Relaxed structures from a DFT study of these cases:
- Al on In's site with added H near the interface of amorphous Al2O3 on amorphous In3GaZn2O8
- Al on In's site near the interface of amorphous Al2O3 on amorphous In3GaZn2O8

They can include metastable forms and reference structures, such as a clean host or a free molecule. Learned potentials proposed many of the starting structures, and made any amorphous part.

A periodic cell (Al53Ga10In29O158Zn20, charge -1, net moment 1 μB), relaxed in HSE06:
270
Lattice="11 0 0 0 11 0 0 0 26.1985" pbc="T T T"
O 7.547 9.473 0.22
O 0.342 10.066 0.181
In 8.235 3.534 0.399
O 5.524 7.191 0.585
In 2.59 3.746 0.653
Zn 6.949 0.237 0.788
Zn 3.607 0.337 0.759
O 9.249 5.173 1.013
Ga 5.742 5.31 1.035
O 5.998 3.192 1.113
In 3.455 7.468 1.089
O 1.3 7.71 1.116
In 9.385 9.083 1.073
O 3.872 5.223 1.404
In 0.115 5.991 1.423
Zn 0.058 2.401 1.609
O 9.183 2.262 1.699
O 3.268 9.669 1.731
O 3.296 2.027 1.906
Zn 1.329 9.713 1.95
O 1.049 3.969 2.261
O 5.87 0.134 2.399
O 9.469 7.483 2.392
O 0.865 0.785 2.573
O 8.867 10.495 2.565
O 6.536 5.668 2.73
Zn 8.477 5.718 2.728
In 5.367 2.126 2.758
O 3.893 7.258 3.142
Zn 4.125 5.168 3.423
Ga 10.327 0.07 3.516
Ga 2.354 1.527 3.481
Zn 8.879 2.695 3.542
O 0.571 6.482 3.6
O 0.256 9.427 3.642
In 4.243 9.423 3.585
O 7.161 1.952 3.949
O 9.439 4.481 4.029
Ga 10.207 7.717 4.108
O 4.739 3.497 4.16
O 6.131 8.923 4.174
In 7.253 10.693 4.151
O 3.531 0.332 4.285
In 0.645 4.416 4.317
Zn 2.31 7.081 4.314
O 10.03 1.465 4.622
In 6.431 6.894 4.587
O 2.664 5.243 4.837
O 1.766 2.561 4.894
O 8.543 7.126 4.99
O 2.92 8.689 5.236
Zn 1.163 9.477 5.423
In 6.296 2.879 5.613
O 8.82 10.165 5.592
O 6.853 4.99 5.683
O 10.83 8.074 5.894
Zn 4.332 0.489 6.05
O 6.353 0.487 5.998
In 8.955 4.955 6.08
In 3.089 3.877 6.258
O 0.104 4.854 6.292
O 5.147 6.924 6.26
In 9.13 1.041 6.5
Zn 1.146 1.574 6.541
O 4.502 2.377 6.61
O 8.081 2.939 6.777
In 8.877 8.389 6.821
O 1.127 10.641 6.918
Zn 0.349 6.563 7.098
In 3.868 8.242 7.121
Zn 5.845 5.461 7.315
O 10.571 2.076 7.468
O 4.332 10.268 7.616
O 9.32 6.401 7.673
O 2.112 2.789 7.788
O 1.75 7.751 7.892
O 7.165 8.733 7.934
In 6.446 10.742 8.007
O 4.159 4.673 8.084
Ga 0.904 9.457 8.282
O 8.354 0.56 8.436
In 4.002 2.479 8.705
In 7.753 2.773 8.879
O 6.798 4.824 8.946
O 10.158 9.135 8.859
O 5.945 1.666 8.965
In 0.33 2.988 9.119
O 4.363 7.978 9.196
Zn 8.612 5.604 9.314
O 9.41 3.84 9.769
Zn 2.214 7.483 9.831
In 6.525 8.063 9.785
O 1.834 9.605 9.886
In 3.982 10.027 9.889
O 3.315 0.985 9.976
In 4.775 5.194 10.043
In 9.23 0.097 10.255
O 10.891 1.26 10.312
O 6.097 10.075 10.274
O 1.717 3.787 10.426
Ga 10.086 8.069 10.415
O 8.445 7.193 10.508
Zn 1.555 0.437 10.649
O 4.567 3.234 10.737
O 0.465 6.928 10.694
O 7.942 1.721 10.936
Zn 5.912 1.562 10.951
O 3.141 6.287 11.047
O 5.927 6.527 11.146
Ga 2.915 2.868 11.569
O 9.747 9.513 11.609
In 9.151 3.061 11.923
In 1.329 5.357 11.891
O 3.778 9.457 12.058
O 2.102 1.373 12.296
Zn 7.678 6.605 12.33
In 4.397 7.378 12.355
O 10.779 4.046 12.537
O 5.445 1.037 12.734
O 7.949 4.688 12.728
O 2.853 4.175 12.855
Zn 5.606 10.13 12.859
O 6.12 8.242 13.12
O 10.029 1.478 13.319
Ga 9.813 9.026 13.407
Ga 0.849 1.468 13.598
In 2.41 9.42 13.627
O 8.477 7.778 13.782
O 0.535 8.393 13.774
O 3.243 7.475 14.025
O 0.869 5.688 14.082
Ga 5.904 1.992 14.184
O 5.595 3.822 14.225
Al 7.375 4.209 14.299
Al 10.977 4.222 14.264
Zn 3.762 4.416 14.428
O 7.7 2.443 14.457
O 1.381 10.971 14.536
Al 6.983 8.454 14.699
O 6.503 10.2 14.741
O 0.985 2.878 14.775
O 9.537 10.072 14.899
Al 0.747 7.12 15.002
In 9.193 1.145 15.234
O 9.571 4.445 15.33
O 7.285 5.61 15.427
O 3.077 9.383 15.7
Al 3.611 7.634 15.84
O 5.305 1.496 15.905
O 4.05 5.787 15.907
O 10.205 7.281 15.925
O 5.677 7.677 15.867
Al 8.955 6.013 16.023
Al 1.835 10.527 16.236
O 3.066 3.527 16.279
O 1.917 6.895 16.279
Al 9.742 9 16.297
Al 6.233 10.992 16.269
Al 5.754 5.861 16.408
Al 1.263 2.64 16.548
O 8.011 8.472 16.466
O 10.435 2.078 16.725
Al 2.401 5.201 16.716
O 7.873 0.423 16.789
O 2.104 1.135 16.86
Al 4.588 2.825 16.931
O 0.312 9.726 16.926
O 0.72 4.344 17.036
O 5.735 4.175 17.221
Al 9.802 3.674 17.261
O 5.516 9.839 17.386
Al 6.539 8.276 17.457
O 8.895 5.247 17.638
O 8.065 2.932 17.763
O 3.878 7.76 17.842
O 6.594 6.434 17.953
Al 7.268 4.475 18.104
O 2.61 10.267 18.214
Al 7.934 1.286 18.321
Al 4.1 9.414 18.324
O 4.231 2.019 18.43
O 2.578 5.318 18.465
Al 2.563 1.135 18.695
O 1.46 2.595 18.749
Al 0.847 9.647 18.65
Al 2.706 6.99 18.927
O 6.492 0.653 19.143
O 10.233 3.543 19.11
Al 1.101 4.401 19.052
O 1.334 8.038 19.159
O 6.839 8.574 19.21
O 10.149 9.134 19.242
O 9.335 0.935 19.345
O 0.058 5.806 19.424
O 0.792 0.242 19.52
Al 10.894 1.896 19.467
Al 7.204 6.843 19.68
O 7.47 4.78 19.856
Al 9.436 5.083 19.864
Al 10.658 7.482 19.886
Al 5.088 1.579 19.954
O 8.918 6.85 20.003
O 4.532 9.4 20.113
Al 9.48 10.403 20.232
Al 6.379 10.032 20.252
O 3.348 0.927 20.387
O 3.422 6.827 20.532
O 1.823 4.346 20.879
O 5.919 6.438 20.858
O 5.905 2.873 20.958
O 7.969 10.252 21.033
O 0.444 1.944 21.219
Al 6.126 4.677 21.303
Al 4.812 7.811 21.281
Al 0.951 0.234 21.426
O 5.564 0.405 21.352
O 2.072 9.864 21.519
Al 3.788 10.526 21.453
O 9.819 4.679 21.568
Al 2.925 5.534 21.614
O 0.127 7.482 21.601
O 10.409 10.447 21.705
O 6.157 8.834 21.928
Al 1.347 3.135 22.064
O 4.341 4.611 22.187
Al 6.504 1.712 22.296
Al 1.68 8.194 22.363
Al 0.077 5.795 22.469
O 3.603 8.303 22.567
Al 7.533 9.626 22.62
O 8.161 2.335 22.674
O 7.162 4.889 22.814
O 1.854 6.335 22.764
Al 8.821 4.168 22.948
O 2.736 2.459 22.994
O 0.592 4.075 23.305
O 3.964 10.956 23.259
O 1.005 0.456 23.395
O 8.95 8.939 23.431
Al 10.427 10.029 23.397
O 6.987 0.113 23.52
Al 4.126 3.433 23.497
O 5.566 2.417 23.666
O 9.757 5.923 23.696
O 0.721 8.841 23.834
Al 2.633 0.894 23.852
O 4.969 6.457 24.058
Al 8.573 1.587 24.247
Al 6.515 5.785 24.22
Al 4.101 7.92 24.198
Al 5.388 10.821 24.315
Al 9.201 7.415 24.373
O 9.821 0.352 24.528
O 9.332 3.393 24.58
O 7.509 7.149 24.805
O 5.342 9.119 24.787
Al 0.072 3.829 24.951
Al 0.523 0.595 25.335
O 3.994 3.398 25.281
O 2.775 8.049 25.329
O 2.341 0.617 25.523
O 7.454 1.809 25.616
Al 5.67 2.584 25.569
O 6.579 4.652 25.574
Al 0.974 8.417 25.602
O 5.175 0.77 25.8
O 0.427 2.308 25.837
O 10.214 7.798 25.75
Al 6.502 8.232 25.797
O 1.017 4.918 25.96

A periodic cell (Al52Ga10In30O158Zn20), relaxed in r2SCAN:
270
Lattice="11 0 0 0 11 0 0 0 26.1985" pbc="T T T"
O 7.543 9.494 0.223
O 0.332 10.074 0.193
In 8.203 3.548 0.408
In 2.535 3.728 0.649
O 5.508 7.164 0.579
Zn 3.609 0.328 0.776
Zn 6.99 0.272 0.819
O 9.218 5.206 0.962
Ga 5.701 5.276 1.031
O 5.959 3.197 1.136
In 3.442 7.456 1.101
O 1.3 7.739 1.149
In 9.401 9.127 1.061
O 3.829 5.217 1.403
In 0.088 6.021 1.417
Zn 0.021 2.389 1.64
O 9.149 2.242 1.675
O 3.26 9.663 1.724
O 3.269 2.023 1.904
Zn 1.323 9.733 1.962
O 1.017 3.952 2.261
O 5.842 0.125 2.386
O 9.446 7.501 2.365
O 8.842 10.547 2.531
O 0.834 0.765 2.57
O 6.519 5.632 2.709
Zn 8.449 5.754 2.678
In 5.304 2.122 2.779
O 3.929 7.249 3.16
Zn 4.086 5.18 3.407
Ga 2.315 1.515 3.464
Zn 8.845 2.742 3.501
Ga 10.281 0.067 3.561
O 0.552 6.487 3.589
O 0.229 9.426 3.626
In 4.256 9.44 3.566
O 7.139 1.982 3.909
O 9.426 4.52 3.966
Ga 10.194 7.728 4.075
In 7.238 10.711 4.097
O 4.673 3.52 4.202
O 6.141 8.93 4.174
O 3.549 0.36 4.254
In 0.62 4.406 4.314
Zn 2.287 7.104 4.278
In 6.372 6.885 4.52
O 10.046 1.556 4.577
O 2.612 5.269 4.802
O 1.76 2.546 4.89
O 8.518 7.133 4.939
O 2.907 8.702 5.202
Zn 1.148 9.485 5.39
O 8.903 10.205 5.452
In 6.299 2.876 5.605
O 6.825 4.992 5.631
O 10.831 8.078 5.873
Zn 4.312 0.461 6.025
O 6.361 0.496 5.96
In 8.927 5.018 6.002
In 3.154 3.846 6.134
O 5.128 6.922 6.228
O 0.064 4.811 6.314
In 9.131 1.079 6.425
Zn 1.187 1.537 6.519
O 4.512 2.323 6.605
O 8.135 2.985 6.72
In 8.851 8.43 6.72
O 1.233 10.611 6.906
Zn 0.348 6.551 7.061
In 3.817 8.209 7.092
Zn 5.866 5.49 7.273
O 10.628 1.846 7.558
O 9.322 6.474 7.588
O 4.313 10.254 7.601
O 2.108 2.839 7.723
O 7.157 8.789 7.847
O 1.704 7.747 7.918
O 4.161 4.672 7.984
In 6.416 10.79 7.983
O 8.318 0.61 8.344
Ga 0.876 9.469 8.277
In 3.981 2.509 8.677
In 7.744 2.807 8.801
O 6.816 4.868 8.906
O 10.133 9.213 8.929
O 5.922 1.707 8.978
In 0.384 3.057 9.012
Zn 8.651 5.646 9.169
O 4.366 7.911 9.178
O 9.472 3.917 9.668
In 6.533 8.025 9.669
In 3.918 10.05 9.788
In 4.659 5.304 9.911
Zn 2.107 7.499 9.858
O 1.787 9.638 9.914
O 3.245 1.031 9.95
In 9.294 0.078 10.087
O 6.082 10.04 10.22
O 10.817 1.433 10.444
O 1.753 3.786 10.427
O 8.447 7.178 10.422
Ga 10.069 8.107 10.509
Zn 1.487 0.517 10.638
O 4.558 3.347 10.715
O 0.399 6.886 10.726
O 7.958 1.734 10.863
Zn 5.966 1.935 10.977
O 3.082 6.313 11.047
O 5.913 6.474 11.137
Ga 2.961 2.865 11.587
O 9.803 9.606 11.633
In 9.31 3.023 11.659
In 1.322 5.296 11.876
Zn 7.674 6.168 11.969
O 3.917 9.469 11.99
Zn 5.766 10.35 12.187
O 2.184 1.339 12.317
In 4.429 7.384 12.277
O 10.949 3.572 12.642
O 5.476 1.155 12.653
O 8.142 4.528 12.74
O 6.289 8.527 12.85
O 2.842 4.139 12.941
O 7.633 7.837 13.095
Ga 10.37 9.909 13.377
O 10.265 0.802 13.496
Ga 0.998 1.526 13.66
In 2.676 9.54 13.671
O 0.67 8.611 13.775
O 0.586 5.748 13.869
O 3.419 7.54 14.006
O 5.741 3.666 14.24
Ga 6.037 1.746 14.288
Al 7.508 4.086 14.339
Al 10.947 4.174 14.284
Zn 3.954 4.343 14.406
O 7.847 2.308 14.487
O 1.554 0.01 14.611
Al 0.703 7.173 14.833
O 6.366 10.707 14.819
O 0.934 2.856 14.897
In 7.18 8.836 14.864
O 9.279 9.812 14.916
O 9.518 4.352 15.326
In 9.22 1.046 15.407
O 7.312 5.589 15.41
O 10.129 7.233 15.747
Al 3.653 7.606 15.849
O 3.162 9.36 15.775
O 4.089 5.765 15.889
O 5.681 7.692 15.978
O 5.294 1.616 16.078
Al 8.964 5.915 16.059
O 1.892 6.841 16.084
O 3.031 3.539 16.329
Al 1.926 10.508 16.315
Al 5.793 5.862 16.425
Al 9.794 8.898 16.388
Al 6.16 0.145 16.528
Al 1.28 2.635 16.665
Al 2.378 5.207 16.69
O 8.117 8.444 16.788
O 7.889 0.367 16.935
O 2.127 1.126 16.933
O 10.441 2.019 16.856
O 0.326 9.698 16.917
Al 4.543 2.9 17.043
O 0.66 4.35 17.053
Al 9.795 3.633 17.344
O 5.726 4.211 17.287
O 5.512 9.811 17.464
Al 6.535 8.242 17.589
O 8.901 5.22 17.671
O 8.047 2.919 17.811
O 3.834 7.719 17.866
O 6.613 6.413 18.016
Al 7.257 4.473 18.169
O 2.597 10.234 18.238
Al 7.923 1.294 18.435
O 2.54 5.332 18.445
Al 4.077 9.367 18.373
O 4.177 2.079 18.536
Al 0.838 9.644 18.687
Al 2.538 1.131 18.768
O 1.441 2.613 18.762
Al 2.695 6.971 18.99
O 6.431 0.652 19.149
Al 1.092 4.413 19.091
O 10.213 3.536 19.169
O 1.315 8.021 19.167
O 6.801 8.542 19.323
O 10.142 9.137 19.267
O 9.315 0.938 19.445
O 0.797 0.256 19.526
Al 10.877 1.89 19.508
O 0.04 5.805 19.451
Al 7.2 6.816 19.763
O 7.484 4.765 19.915
Al 9.432 5.073 19.933
Al 10.646 7.477 19.93
Al 5.046 1.573 20.022
O 8.914 6.846 20.065
O 4.501 9.366 20.158
Al 6.338 10.006 20.332
Al 9.447 10.38 20.285
O 3.313 0.889 20.449
O 3.411 6.804 20.581
O 1.815 4.342 20.899
O 5.901 6.406 20.909
O 5.907 2.85 20.994
O 7.939 10.245 21.084
O 0.434 1.942 21.245
Al 4.806 7.779 21.345
O 5.545 0.383 21.389
Al 6.107 4.648 21.352
Al 0.938 0.232 21.468
O 2.024 9.834 21.522
Al 3.749 10.467 21.514
O 9.829 4.664 21.618
O 0.121 7.468 21.638
Al 2.917 5.516 21.667
O 10.395 10.439 21.738
O 6.142 8.815 21.988
Al 1.338 3.129 22.094
O 4.332 4.582 22.207
Al 6.501 1.683 22.335
Al 1.664 8.19 22.402
Al 0.078 5.786 22.53
O 3.588 8.343 22.589
O 8.157 2.315 22.694
Al 7.523 9.606 22.681
O 7.159 4.875 22.838
O 1.857 6.335 22.813
O 2.729 2.442 23.003
Al 8.805 4.138 22.975
O 0.605 4.077 23.34
O 3.946 10.938 23.3
O 0.997 0.454 23.414
Al 10.42 10.028 23.437
Al 4.112 3.414 23.52
O 8.95 8.926 23.474
O 6.976 0.105 23.559
O 5.554 2.403 23.688
O 9.757 5.904 23.749
Al 2.624 0.892 23.887
O 0.717 8.843 23.86
O 4.961 6.47 23.996
Al 6.499 5.787 24.229
Al 4.097 7.928 24.218
Al 8.563 1.578 24.28
Al 9.193 7.396 24.419
Al 5.374 10.815 24.361
O 9.815 0.352 24.568
O 9.322 3.377 24.6
O 7.496 7.14 24.836
O 5.335 9.113 24.823
Al 0.047 3.86 24.981
O 3.966 3.394 25.295
O 2.765 8.039 25.337
Al 0.513 0.615 25.375
O 2.326 0.623 25.558
O 7.433 1.806 25.639
Al 5.646 2.586 25.59
O 6.531 4.624 25.559
Al 0.978 8.415 25.623
O 5.153 0.78 25.826
O 10.227 7.781 25.777
Al 6.502 8.235 25.837
O 0.439 2.34 25.864
O 0.999 4.969 25.963

A periodic cell (Al53Ga10HIn29O158Zn20, charge -1), relaxed in r2SCAN:
271
Lattice="11 0 0 0 11 0 0 0 26.1985" pbc="T T T"
O 7.544 9.476 0.237
O 0.341 10.074 0.202
In 8.253 3.52 0.383
In 2.559 3.743 0.643
O 5.551 7.169 0.634
Zn 6.937 0.239 0.802
Zn 3.6 0.335 0.762
O 9.221 5.181 1.031
O 5.972 3.191 1.141
Ga 5.737 5.274 1.053
In 3.467 7.453 1.103
In 9.398 9.107 1.079
O 1.312 7.734 1.151
O 3.857 5.217 1.42
In 0.089 6.026 1.416
Zn 0.05 2.401 1.624
O 9.179 2.239 1.705
O 3.271 9.675 1.736
O 3.288 2.027 1.908
Zn 1.334 9.719 1.964
O 1.04 3.963 2.269
O 5.858 0.103 2.42
O 9.45 7.487 2.404
O 0.863 0.783 2.581
O 8.859 10.51 2.579
Zn 8.459 5.717 2.746
In 5.337 2.112 2.783
O 6.522 5.634 2.766
O 3.92 7.261 3.168
Zn 4.129 5.18 3.434
Ga 10.323 0.077 3.537
Ga 2.345 1.542 3.482
Zn 8.87 2.716 3.535
O 0.571 6.495 3.606
O 0.25 9.429 3.645
In 4.274 9.451 3.575
O 7.158 1.962 3.938
O 9.436 4.489 4.04
Ga 10.195 7.719 4.119
O 4.716 3.509 4.19
O 6.143 8.923 4.227
In 7.267 10.698 4.16
O 3.565 0.375 4.276
In 0.646 4.423 4.321
Zn 2.305 7.107 4.304
O 10.029 1.494 4.618
In 6.42 6.883 4.601
O 2.659 5.271 4.837
O 1.767 2.568 4.902
O 8.543 7.121 5.007
O 2.917 8.723 5.216
Zn 1.154 9.488 5.418
In 6.299 2.878 5.626
O 8.858 10.164 5.578
O 6.854 4.993 5.698
O 10.843 8.07 5.897
O 6.358 0.503 5.994
Zn 4.317 0.505 6.056
In 8.963 4.95 6.106
In 3.106 3.895 6.253
O 0.123 4.858 6.308
O 5.102 6.883 6.252
In 9.153 1.039 6.508
Zn 1.155 1.586 6.544
O 4.504 2.381 6.625
O 8.091 2.938 6.774
In 8.902 8.393 6.848
O 1.095 10.657 6.907
Zn 0.372 6.561 7.109
In 3.863 8.255 7.105
Zn 5.841 5.458 7.331
O 10.577 2.129 7.444
O 4.309 10.289 7.595
O 9.338 6.395 7.69
O 2.115 2.796 7.778
O 1.758 7.757 7.875
O 7.135 8.721 7.876
In 6.431 10.756 8.008
O 4.154 4.689 8.101
Ga 0.903 9.459 8.273
O 8.365 0.545 8.427
In 3.991 2.505 8.73
O 10.151 9.107 8.816
In 7.762 2.771 8.889
O 6.813 4.812 8.93
O 5.942 1.689 8.955
In 0.335 2.995 9.133
O 4.341 7.989 9.17
Zn 8.625 5.595 9.34
O 9.412 3.834 9.774
Zn 2.259 7.475 9.828
In 6.551 8.088 9.762
O 1.82 9.598 9.878
In 3.982 10.012 9.919
O 3.327 0.983 9.988
In 4.788 5.207 10.076
O 6.124 10.118 10.186
In 9.216 0.086 10.273
O 10.899 1.227 10.258
O 1.771 3.749 10.415
Ga 10.114 8.046 10.396
O 8.475 7.187 10.492
Zn 1.554 0.424 10.641
O 0.491 6.893 10.627
O 4.593 3.235 10.769
Zn 5.902 1.549 10.947
O 7.922 1.699 10.923
O 3.156 6.281 11.057
O 5.977 6.587 11.053
Ga 2.94 2.826 11.608
O 9.739 9.494 11.573
In 1.353 5.33 11.884
In 9.111 3.017 11.98
O 3.788 9.434 12.037
O 2.11 1.312 12.294
Zn 7.646 6.572 12.314
O 10.787 3.996 12.499
In 4.435 7.295 12.483
O 5.414 1.05 12.728
O 7.913 4.66 12.717
O 2.795 4.085 12.921
Zn 5.569 10.164 12.891
O 6.15 8.351 13.055
O 10.023 1.384 13.244
H 5.174 5.827 13.314
Ga 9.788 9.002 13.384
Ga 0.834 1.469 13.575
In 2.391 9.48 13.591
O 0.515 8.41 13.697
O 8.459 7.739 13.758
Zn 4.095 4.795 14.049
O 0.84 5.696 14.028
O 3.079 7.536 14.05
Ga 5.936 1.947 14.211
Al 10.956 4.229 14.23
O 7.764 2.384 14.387
O 5.676 3.742 14.393
Al 7.462 4.187 14.353
O 1.339 10.982 14.546
Al 6.975 8.464 14.672
O 0.908 2.86 14.767
O 6.514 10.22 14.758
Al 0.806 7.145 14.933
O 9.52 10.038 14.885
In 9.226 1.106 15.23
O 9.49 4.452 15.23
O 7.277 5.632 15.43
O 3.088 9.425 15.717
Al 3.572 7.656 15.848
O 5.667 7.698 15.841
O 5.31 1.473 15.929
O 4.033 5.798 15.876
O 10.237 7.282 15.87
Al 8.954 6.046 15.994
Al 1.819 10.535 16.235
O 2.996 3.5 16.349
O 1.895 6.892 16.287
Al 9.753 8.978 16.291
Al 6.239 10.991 16.296
Al 5.737 5.866 16.383
Al 1.276 2.656 16.529
O 8.025 8.433 16.462
O 10.419 2.066 16.74
Al 2.417 5.182 16.666
O 7.892 0.397 16.808
O 2.07 1.128 16.874
Al 4.561 2.851 16.888
O 0.305 9.726 16.93
O 0.658 4.342 17.029
O 5.707 4.198 17.238
Al 9.799 3.669 17.277
Al 6.543 8.273 17.45
O 5.522 9.833 17.404
O 8.894 5.252 17.605
O 8.046 2.938 17.749
O 3.864 7.768 17.838
O 6.581 6.448 17.951
Al 7.255 4.49 18.087
Al 7.936 1.292 18.32
Al 4.091 9.42 18.326
O 2.603 10.277 18.251
O 4.234 2.02 18.409
O 2.56 5.317 18.437
Al 2.57 1.157 18.682
Al 0.839 9.651 18.657
O 1.447 2.596 18.779
Al 2.689 6.984 18.908
Al 1.096 4.404 19.032
O 10.207 3.54 19.126
O 6.492 0.656 19.151
O 1.324 8.04 19.169
O 6.852 8.586 19.215
O 10.134 9.131 19.248
O 9.315 0.946 19.374
O 0.051 5.802 19.442
O 0.76 0.232 19.547
Al 10.883 1.898 19.482
Al 7.202 6.853 19.675
O 7.467 4.784 19.85
Al 5.082 1.595 19.933
Al 9.428 5.077 19.884
Al 10.651 7.482 19.894
O 8.912 6.848 20.024
O 4.538 9.407 20.126
Al 6.387 10.047 20.245
Al 9.476 10.403 20.241
O 3.348 0.946 20.392
O 3.412 6.832 20.522
O 5.895 2.888 20.95
O 1.823 4.344 20.88
O 5.917 6.451 20.86
O 7.966 10.247 21.056
O 0.425 1.94 21.245
Al 6.124 4.692 21.29
Al 4.803 7.821 21.277
Al 0.937 0.229 21.43
O 5.566 0.416 21.365
O 2.079 9.873 21.544
Al 3.792 10.548 21.454
O 9.809 4.671 21.591
Al 2.922 5.538 21.606
O 0.122 7.484 21.616
O 10.401 10.434 21.726
O 6.144 8.829 21.972
Al 1.353 3.131 22.062
O 4.341 4.623 22.193
Al 6.481 1.736 22.278
Al 1.682 8.188 22.372
Al 0.079 5.789 22.484
O 3.6 8.278 22.583
Al 7.539 9.605 22.637
O 8.147 2.311 22.676
O 7.16 4.879 22.815
O 1.856 6.329 22.775
Al 8.805 4.118 22.947
O 2.741 2.443 22.994
O 0.606 4.067 23.314
O 3.971 10.943 23.278
O 0.991 0.448 23.429
Al 10.432 10.019 23.417
Al 4.117 3.439 23.498
O 8.955 8.922 23.462
O 7.017 0.104 23.569
O 5.564 2.423 23.674
O 9.789 5.912 23.741
Al 2.631 0.882 23.863
O 0.727 8.831 23.856
O 4.966 6.43 24.118
Al 8.498 1.492 24.239
Al 6.522 5.765 24.23
Al 4.104 7.902 24.21
Al 5.392 10.802 24.338
Al 9.211 7.398 24.403
O 9.806 0.331 24.561
O 9.318 3.38 24.587
O 7.518 7.123 24.838
O 5.343 9.101 24.82
Al 0.051 3.851 24.948
Al 0.513 0.612 25.346
O 3.981 3.402 25.288
O 2.781 8.042 25.349
O 2.336 0.626 25.543
O 7.436 1.791 25.645
Al 5.66 2.595 25.581
O 6.573 4.611 25.575
Al 0.987 8.415 25.618
O 5.166 0.768 25.817
O 10.229 7.776 25.79
Al 6.511 8.214 25.826
O 0.436 2.333 25.856
O 0.993 4.952 25.964
